Relaxed surfaces of GdAgNa2Br6 (R-3)

Miller indices refer to the conventional cell with roughly a = 7.2 Å, c = 19.6 Å. A slab's termination, or an adsorbate's site, needn't be the most stable one. Unless it was free, the lattice is the bulk crystal's, which may come from another functional.

A (10-11) slab (4 Ag, 24 Br, 4 Gd and 8 Na atoms, net moment 28 μB), relaxed in r2SCAN+rVV10:
40
Lattice="7.6853 0 0 -0.8713 12.7687 0 0 0 27.3043" pbc="T T F"
Br -0.762 11.305 8.228
Br 3.677 4.731 8.283
Na 1.23 3.403 8.803
Br 2.315 8.219 8.772
Na 4.56 9.902 8.864
Br 6.41 2.129 9.184
Ag 0.427 9.591 9.911
Br 2.479 1.114 10.043
Br 6.003 7.683 10.116
Gd 3.531 6.294 10.516
Gd 7.608 0.148 10.59
Br 1.113 5.012 11.231
Br 4.427 11.378 11.289
Br 4.888 4.43 12.152
Br 0.461 10.847 12.243
Na 2.599 2.66 12.44
Na 5.839 9.101 12.682
Br 3.146 7.93 12.873
Br 7.505 1.6 13.026
Ag 7.302 4.389 13.603
Ag 2.919 10.663 13.701
Br 3.587 0.683 14.278
Br 7.075 7.122 14.431
Na 4.382 5.951 14.623
Na -0.063 12.392 14.864
Br 2.074 4.205 15.062
Br 5.333 10.622 15.152
Br 5.794 3.674 16.015
Br 1.423 10.04 16.073
Gd 3.484 2.135 16.714
Gd 6.69 8.758 16.788
Br 4.218 7.369 17.188
Br 0.928 1.17 17.262
Ag 2.109 5.461 17.393
Br 4.682 0.154 18.12
Na 5.661 5.15 18.44
Br 0.221 6.833 18.532
Na 1.306 11.648 18.502
Br 6.544 10.321 19.021
Br 3.298 3.747 19.076

A (10-11) slab with CO added as an adsorbate (4 Ag, 24 Br, 1 C, 4 Gd, 8 Na and 1 O atoms, net moment 28 μB), relaxed in r2SCAN+rVV10 with the first 29 atoms held:
42
Lattice="7.6853 0 0 -0.8713 12.7687 0 0 0 27.3043" pbc="T T F"
Br 3.677 4.731 7.033
Br -0.762 11.305 6.978
Br 2.315 8.219 7.522
Na 1.23 3.403 7.553
Na 4.56 9.902 7.614
Br 6.41 2.129 7.934
Ag 0.427 9.591 8.661
Br 2.479 1.114 8.793
Br 6.003 7.683 8.866
Gd 7.608 0.148 9.34
Gd 3.531 6.294 9.266
Br 1.113 5.012 9.981
Br 4.427 11.378 10.039
Br 4.888 4.43 10.902
Br 0.461 10.847 10.993
Na 2.599 2.66 11.19
Na 5.839 9.101 11.432
Br 3.146 7.93 11.623
Br 7.505 1.6 11.776
Ag 7.302 4.389 12.353
Ag 2.919 10.663 12.451
Br 3.587 0.683 13.028
Br 7.075 7.122 13.181
Na 4.382 5.951 13.373
Na -0.063 12.392 13.614
Br 2.074 4.205 13.812
Br 5.333 10.622 13.902
Br 5.794 3.674 14.765
Br 1.423 10.04 14.823
Gd 3.485 2.149 15.46
Gd 6.686 8.759 15.544
Br 0.933 1.157 15.998
Br 4.238 7.345 15.957
Ag 2.084 5.489 16.123
Br 4.696 0.196 16.902
Na 5.709 5.101 17.237
Na 1.329 11.643 17.244
Br 0.235 6.871 17.3
Br 3.247 3.756 17.816
Br 6.543 10.351 17.761
C 6.931 3.162 18.574
O 7.359 2.327 19.191

A (10-11) slab with CO added as an adsorbate (4 Ag, 24 Br, 1 C, 4 Gd, 8 Na and 1 O atoms, net moment 28 μB), relaxed in r2SCAN+rVV10 with the first 29 atoms held:
42
Lattice="7.6853 0 0 -0.8713 12.7687 0 0 0 27.3043" pbc="T T F"
Br 3.677 4.731 7.033
Br -0.762 11.305 6.978
Br 2.315 8.219 7.522
Na 1.23 3.403 7.553
Na 4.56 9.902 7.614
Br 6.41 2.129 7.934
Ag 0.427 9.591 8.661
Br 2.479 1.114 8.793
Br 6.003 7.683 8.866
Gd 7.608 0.148 9.34
Gd 3.531 6.294 9.266
Br 1.113 5.012 9.981
Br 4.427 11.378 10.039
Br 4.888 4.43 10.902
Br 0.461 10.847 10.993
Na 2.599 2.66 11.19
Na 5.839 9.101 11.432
Br 3.146 7.93 11.623
Br 7.505 1.6 11.776
Ag 7.302 4.389 12.353
Ag 2.919 10.663 12.451
Br 3.587 0.683 13.028
Br 7.075 7.122 13.181
Na 4.382 5.951 13.373
Na -0.063 12.392 13.614
Br 2.074 4.205 13.812
Br 5.333 10.622 13.902
Br 5.794 3.674 14.765
Br 1.423 10.04 14.823
Gd 3.487 2.133 15.46
Gd 6.689 8.761 15.538
Br 4.215 7.369 15.938
Br 0.935 1.163 16.013
Ag 2.104 5.464 16.136
Br 4.717 0.173 16.859
Na 5.655 5.152 17.185
Br 0.218 6.831 17.284
Na 1.347 11.62 17.286
Br 3.29 3.744 17.829
Br 6.532 10.316 17.77
C 1.724 0.395 19.356
O 1.387 1.186 20.08
